Relaxed surfaces of Sm2Mn3MoGe4 (P-4m2)

Miller indices refer to the conventional cell with roughly a = 4.2 Å, c = 11.1 Å. A slab's termination, or an adsorbate's site, needn't be the most stable one. Unless it was free, the lattice is the bulk crystal's, which may come from another functional.

A (001) slab (8 Ge, 6 Mn, 2 Mo and 4 Sm atoms, net moment 4.7 μB), relaxed in r2SCAN with the first 6 atoms held:
20
Lattice="4.1094 0 0 0 8.2189 0 0 0 26.5069" pbc="T T F"
Ge 0 2.055 11.939
Ge 0 6.164 11.939
Sm 2.055 0 13.2
Sm 2.055 4.109 13.2
Ge 0 2.055 14.487
Ge 0 6.164 14.487
Sm 0 2.055 8.062
Ge 2.055 0.06 8.894
Ge 2.055 4.05 8.894
Mn 2.055 6.164 10.326
Mn 2.055 2.055 10.512
Mn 0 4.117 10.455
Mn 0 8.211 10.455
Mn 2.055 6.164 15.939
Mo 0 0.001 16.004
Mn 2.055 2.055 16.039
Mo 0 4.108 16.004
Ge 2.055 4.169 17.557
Ge 2.055 8.159 17.557
Sm 0 6.164 18.458

A (001) slab (4 Ge, 3 Mn, 1 Mo and 2 Sm atoms, net moment 1.5 μB), relaxed in r2SCAN with the first 5 atoms held:
10
Lattice="4.1094 0 0 0 4.1094 0 0 0 25.2464" pbc="T T F"
Ge 2.055 0 10.679
Sm 0 2.055 11.939
Ge 2.055 0 13.226
Mo 0 0 14.728
Mn 2.055 2.055 14.728
Ge 0 2.055 7.929
Mn 2.055 2.055 9.235
Mn 0 0 9.256
Ge 0 2.055 16.383
Sm 2.055 0 17.159

A (103) slab (16 Ge, 12 Mn, 4 Mo and 8 Sm atoms, net moment 9.1 μB), relaxed in r2SCAN with the first 20 atoms held:
40
Lattice="4.1094 0 0 0 16.5536 0 0 0 25.0584" pbc="T T F"
Mo 0 3.686 10.472
Mn 2.055 11.963 10.472
Ge 0 1.154 10.725
Ge 2.055 9.449 10.746
Sm 2.055 15.318 11.138
Sm 0 7.077 11.178
Ge 2.055 4.688 11.591
Ge 0 12.947 11.57
Mn 2.055 2.156 11.844
Mn 0 10.433 11.844
Mo 0 0.626 13.215
Mn 2.055 8.902 13.215
Ge 2.055 6.388 13.488
Ge 0 14.647 13.468
Sm 0 4.017 13.92
Sm 2.055 12.258 13.88
Ge 2.055 1.628 14.333
Ge 0 9.886 14.313
Mn 0 7.372 14.586
Mn 2.055 15.649 14.586
Ge 0 3.823 7.87
Ge 2.055 12.267 7.941
Mn 2.055 14.774 7.888
Mo 0 6.321 8.217
Sm 2.055 1.747 8.457
Sm 0 10.113 8.537
Ge 2.055 7.776 8.674
Ge 0 16.03 8.67
Mn 0 13.419 9.042
Mn 2.055 5.054 9.088
Mn 2.055 5.861 16.03
Mo 0 14.16 15.978
Ge 2.055 3.224 16.395
Ge 0 11.539 16.374
Sm 2.055 9.171 16.5
Sm 0 0.938 16.577
Mn 2.055 12.813 17.015
Mn 0 4.48 17.146
Ge 0 6.997 17.112
Ge 2.055 15.317 17.12

A (104) slab (20 Ge, 15 Mn, 5 Mo and 10 Sm atoms, net moment 11.1 μB), relaxed in r2SCAN with the first 17 atoms held:
50
Lattice="4.1094 0 0 0 19.8049 0 0 0 27.0987" pbc="T T F"
Sm 0 2.931 11.291
Ge 2.055 0.508 11.369
Ge 0 13.521 12.314
Mn 0 6.162 12.415
Sm 2.055 11.098 12.392
Mo 0 16.064 12.415
Ge 0 8.69 12.492
Ge 2.055 1.929 13.483
Mn 2.055 4.456 13.561
Mn 2.055 14.359 13.561
Sm 0 19.325 13.583
Ge 2.055 16.902 13.661
Ge 0 10.11 14.607
Mn 0 2.751 14.707
Sm 2.055 7.687 14.684
Mo 0 12.653 14.707
Ge 0 5.279 14.784
Mo 0 2.886 7.987
Ge 0 0.398 8.061
Ge 2.055 8.588 8.817
Ge 2.055 4.1 8.919
Mn 2.055 1.516 9.082
Sm 0 6.391 9.105
Mn 2.055 11.076 9.101
Ge 0 16.725 9.884
Mn 0 9.565 10.067
Ge 0 12.204 10.05
Sm 2.055 14.501 10.166
Mo 0 19.233 10.31
Ge 2.055 5.334 11.186
Mn 2.055 17.665 11.22
Mn 2.055 7.893 11.274
Mn 2.055 10.995 15.798
Sm 0 15.932 15.832
Ge 2.055 18.332 15.782
Mn 2.055 1.091 15.876
Ge 2.055 13.55 15.959
Sm 2.055 4.323 16.818
Mo 0 9.282 17.013
Mn 0 19.175 16.957
Ge 0 6.632 17.063
Ge 0 2.001 17.221
Mn 2.055 7.805 17.859
Sm 0 12.502 18.052
Ge 2.055 14.777 18.224
Mn 2.055 17.4 18.2
Ge 2.055 10.277 18.267
Sm 2.055 0.635 19.011
Mn 0 15.884 19.119
Ge 0 18.379 19.431

A (102) slab (16 Ge, 12 Mn, 4 Mo and 8 Sm atoms, net moment 8.4 μB), relaxed in r2SCAN with the first 14 atoms held:
40
Lattice="4.1094 0 0 0 13.7689 0 0 0 28.6481" pbc="T T F"
Mo 0 1.979 12.676
Sm 0 5.442 12.692
Mn 0 8.863 12.676
Ge 0 13.316 13.428
Ge 2.055 3.183 13.572
Mn 2.055 0.752 14.324
Mn 2.055 7.636 14.324
Sm 2.055 11.057 14.308
Ge 2.055 5.227 15.093
Ge 0 8.819 15.204
Sm 0 2.989 15.989
Mn 0 6.41 15.973
Mo 0 13.294 15.973
Ge 0 10.863 16.725
Mn 2.055 12.308 7.908
Ge 2.055 9.843 8.491
Ge 0 13.599 8.531
Mn 0 11.144 9.357
Sm 0 7.882 9.486
Mo 0 4.191 9.918
Ge 0 1.722 10.074
Ge 2.055 5.667 10.095
Mn 2.055 10.059 11.036
Sm 2.055 13.408 10.988
Mn 2.055 3.141 11.068
Ge 2.055 7.642 11.802
Ge 0 11.245 11.93
Ge 2.055 0.787 16.865
Mn 2.055 5.148 17.649
Sm 2.055 8.636 17.579
Mn 2.055 12.102 17.559
Ge 0 6.448 18.447
Ge 2.055 2.734 18.644
Mn 0 4.038 19.143
Sm 0 0.505 19.199
Mo 0 10.898 19.267
Ge 2.055 12.257 20.128
Ge 0 8.41 20.21
Mn 2.055 9.792 20.542
Sm 2.055 6.198 20.611
